Relaxed structures from a DFT study of CoCl2 adsorbed on Co/Si-terminated CoSi2(110)

They can include metastable forms and reference structures, such as a clean host or a free molecule. Learned potentials proposed many of the starting structures, and made any amorphous part.

A slab (Cl2Co31Si60), relaxed in rev-vdW-DF2 with the first 54 atoms held:
93
Lattice="11.3475 0 0 -3.7825 10.6985 0 0 0 22.5" pbc="T T F"
Co 0 0 6
Si 6.935 0.446 6
Si 9.456 1.337 6
Co 5.043 1.783 6
Si 0.63 2.229 6
Si 3.152 3.12 6
Co -1.261 3.566 6
Si 5.674 4.012 6
Si 8.195 4.904 6
Co 3.783 5.349 6
Si -0.63 5.795 6
Si 1.891 6.687 6
Co -2.522 7.132 6
Si 4.413 7.578 6
Si 6.935 8.47 6
Co 2.522 8.915 6
Si -1.891 9.361 6
Si 0.63 10.253 6
Si 1.261 0.446 7.891
Co 8.195 0.892 7.891
Si 3.783 1.337 7.891
Si 6.304 2.229 7.891
Co 1.891 2.675 7.891
Si 8.826 3.12 7.891
Si 0 4.012 7.891
Co 6.935 4.458 7.891
Si 2.522 4.904 7.891
Si 5.043 5.795 7.891
Co 0.63 6.241 7.891
Si 7.565 6.687 7.891
Si -1.261 7.578 7.891
Co 5.674 8.024 7.891
Si 1.261 8.47 7.891
Si 3.782 9.361 7.891
Co -0.63 9.807 7.891
Si 6.304 10.253 7.891
Co 0 0 9.783
Si 6.935 0.446 9.783
Si 9.456 1.337 9.783
Co 5.043 1.783 9.783
Si 0.63 2.229 9.783
Si 3.152 3.12 9.783
Co -1.261 3.566 9.783
Si 5.674 4.012 9.783
Si 8.195 4.904 9.783
Co 3.783 5.349 9.783
Si -0.63 5.795 9.783
Si 1.891 6.687 9.783
Co -2.522 7.132 9.783
Si 4.413 7.578 9.783
Si 6.935 8.47 9.783
Co 2.522 8.915 9.783
Si -1.891 9.361 9.783
Si 0.63 10.253 9.783
Co 6.93 4.452 11.623
Co 0.633 6.237 11.623
Co 5.671 8.027 11.613
Co -0.626 9.813 11.64
Si 1.233 0.41 11.718
Co 8.216 0.896 11.654
Si 3.796 1.344 11.698
Si 6.3 2.222 11.701
Co 1.873 2.672 11.685
Si 8.853 3.153 11.723
Si -0.05 4.027 11.723
Si 2.533 4.915 11.702
Si 5.031 5.798 11.701
Si 7.573 6.692 11.675
Si -1.27 7.57 11.675
Si 1.279 8.467 11.701
Si 3.775 9.357 11.704
Si 6.35 10.241 11.726
Si 9.368 1.304 13.528
Si 0.661 2.243 13.493
Si 3.202 3.149 13.535
Si 5.701 4.034 13.547
Si 8.147 4.946 13.523
Si -0.626 5.858 13.532
Co 8.822 7.13 13.543
Si 6.914 8.4 13.535
Si -1.87 9.31 13.513
Si 0.637 10.244 13.53
Si 6.934 0.429 13.567
Co 5.052 1.783 13.57
Co 3.782 5.376 13.575
Si 1.847 6.665 13.554
Si 4.476 7.609 13.56
Co 2.53 8.894 13.575
Co 10.06 3.617 13.678
Co 7.581 10.644 13.676
Co 10.716 1.783 15.187
Cl 10.051 3.65 16.012
Cl -3.746 10.615 16.011

A slab (Cl2Co31Si60), relaxed in rev-vdW-DF2 with the first 54 atoms held:
93
Lattice="11.3475 0 0 -3.7825 10.6985 0 0 0 22.5" pbc="T T F"
Co 0 0 6
Si 6.935 0.446 6
Si 9.456 1.337 6
Co 5.043 1.783 6
Si 0.63 2.229 6
Si 3.152 3.12 6
Co -1.261 3.566 6
Si 5.674 4.012 6
Si 8.195 4.904 6
Co 3.783 5.349 6
Si -0.63 5.795 6
Si 1.891 6.687 6
Co -2.522 7.132 6
Si 4.413 7.578 6
Si 6.935 8.47 6
Co 2.522 8.915 6
Si -1.891 9.361 6
Si 0.63 10.253 6
Si 1.261 0.446 7.891
Co 8.195 0.892 7.891
Si 3.783 1.337 7.891
Si 6.304 2.229 7.891
Co 1.891 2.675 7.891
Si 8.826 3.12 7.891
Si 0 4.012 7.891
Co 6.935 4.458 7.891
Si 2.522 4.904 7.891
Si 5.043 5.795 7.891
Co 0.63 6.241 7.891
Si 7.565 6.687 7.891
Si -1.261 7.578 7.891
Co 5.674 8.024 7.891
Si 1.261 8.47 7.891
Si 3.782 9.361 7.891
Co -0.63 9.807 7.891
Si 6.304 10.253 7.891
Co 0 0 9.783
Si 6.935 0.446 9.783
Si 9.456 1.337 9.783
Co 5.043 1.783 9.783
Si 0.63 2.229 9.783
Si 3.152 3.12 9.783
Co -1.261 3.566 9.783
Si 5.674 4.012 9.783
Si 8.195 4.904 9.783
Co 3.783 5.349 9.783
Si -0.63 5.795 9.783
Si 1.891 6.687 9.783
Co -2.522 7.132 9.783
Si 4.413 7.578 9.783
Si 6.935 8.47 9.783
Co 2.522 8.915 9.783
Si -1.891 9.361 9.783
Si 0.63 10.253 9.783
Co 8.191 0.861 11.638
Co 1.875 2.726 11.573
Co 6.931 4.376 11.621
Co 5.719 8.021 11.625
Si 1.219 0.497 11.692
Si 3.777 1.394 11.685
Si 8.852 3.081 11.702
Si -0.031 4.014 11.684
Si 2.545 4.928 11.681
Si 5.06 5.776 11.69
Co 0.622 6.254 11.672
Si 7.568 6.619 11.679
Si -1.275 7.573 11.68
Si 1.272 8.472 11.678
Si 3.807 9.329 11.682
Si 6.246 2.155 11.772
Co -0.666 9.887 11.773
Si 6.359 10.271 11.76
Si 3.025 3.161 13.549
Si 5.721 3.974 13.547
Si -0.684 5.733 13.498
Si 1.968 6.676 13.493
Si 0.791 10.108 13.548
Si 6.995 0.421 13.596
Si 9.381 1.283 13.589
Si 0.732 2.353 13.556
Co 10.099 3.494 13.584
Si 8.161 4.795 13.562
Co 3.828 5.31 13.567
Co 8.788 7.027 13.551
Si 4.503 7.537 13.56
Si 6.924 8.433 13.56
Co 2.608 8.861 13.553
Si -1.94 9.148 13.55
Co 0.092 0.098 13.67
Co 4.895 1.761 13.673
Co 2.692 0.384 14.301
Cl 0.982 0.153 15.802
Cl 4.166 1.277 15.808

A slab (Cl2Co31Si60), relaxed in rev-vdW-DF2 with the first 54 atoms held:
93
Lattice="11.3475 0 0 -3.7825 10.6985 0 0 0 22.5" pbc="T T F"
Co 0 0 6
Si 6.935 0.446 6
Si 9.456 1.337 6
Co 5.043 1.783 6
Si 0.63 2.229 6
Si 3.152 3.12 6
Co -1.261 3.566 6
Si 5.674 4.012 6
Si 8.195 4.904 6
Co 3.783 5.349 6
Si -0.63 5.795 6
Si 1.891 6.687 6
Co -2.522 7.132 6
Si 4.413 7.578 6
Si 6.935 8.47 6
Co 2.522 8.915 6
Si -1.891 9.361 6
Si 0.63 10.253 6
Si 1.261 0.446 7.891
Co 8.195 0.892 7.891
Si 3.783 1.337 7.891
Si 6.304 2.229 7.891
Co 1.891 2.675 7.891
Si 8.826 3.12 7.891
Si 0 4.012 7.891
Co 6.935 4.458 7.891
Si 2.522 4.904 7.891
Si 5.043 5.795 7.891
Co 0.63 6.241 7.891
Si 7.565 6.687 7.891
Si -1.261 7.578 7.891
Co 5.674 8.024 7.891
Si 1.261 8.47 7.891
Si 3.782 9.361 7.891
Co -0.63 9.807 7.891
Si 6.304 10.253 7.891
Co 0 0 9.783
Si 6.935 0.446 9.783
Si 9.456 1.337 9.783
Co 5.043 1.783 9.783
Si 0.63 2.229 9.783
Si 3.152 3.12 9.783
Co -1.261 3.566 9.783
Si 5.674 4.012 9.783
Si 8.195 4.904 9.783
Co 3.783 5.349 9.783
Si -0.63 5.795 9.783
Si 1.891 6.687 9.783
Co -2.522 7.132 9.783
Si 4.413 7.578 9.783
Si 6.935 8.47 9.783
Co 2.522 8.915 9.783
Si -1.891 9.361 9.783
Si 0.63 10.253 9.783
Co 8.195 0.892 11.65
Co 6.93 4.446 11.6
Co 0.631 6.241 11.647
Co 5.678 8.036 11.6
Si 1.257 0.458 11.687
Si 3.786 1.327 11.687
Si 6.298 2.222 11.672
Co 1.908 2.715 11.687
Si 8.829 3.123 11.673
Si -0.027 4.026 11.703
Si 5.032 5.8 11.703
Si 7.576 6.682 11.703
Si 1.287 8.455 11.702
Si 3.779 9.36 11.672
Co -0.648 9.768 11.688
Si 6.31 10.26 11.672
Si 2.578 4.962 11.775
Si -1.317 7.52 11.774
Si 6.925 0.426 13.52
Si 9.466 1.358 13.52
Si 0.562 2.222 13.506
Si 3.209 3.163 13.513
Si -1.949 9.319 13.513
Si 0.699 10.26 13.505
Co 5.054 1.805 13.557
Co 10.041 3.604 13.57
Si 5.77 4.018 13.558
Si 8.079 4.816 13.565
Si -0.567 5.812 13.603
Si 1.828 6.671 13.604
Si 4.526 7.666 13.565
Si 6.838 8.464 13.559
Co 2.566 8.879 13.569
Co 7.554 10.677 13.556
Co 3.911 5.426 13.733
Co 8.698 7.055 13.732
Co 6.302 6.244 14.644
Cl 4.579 5.64 15.938
Cl 8.028 6.842 15.938
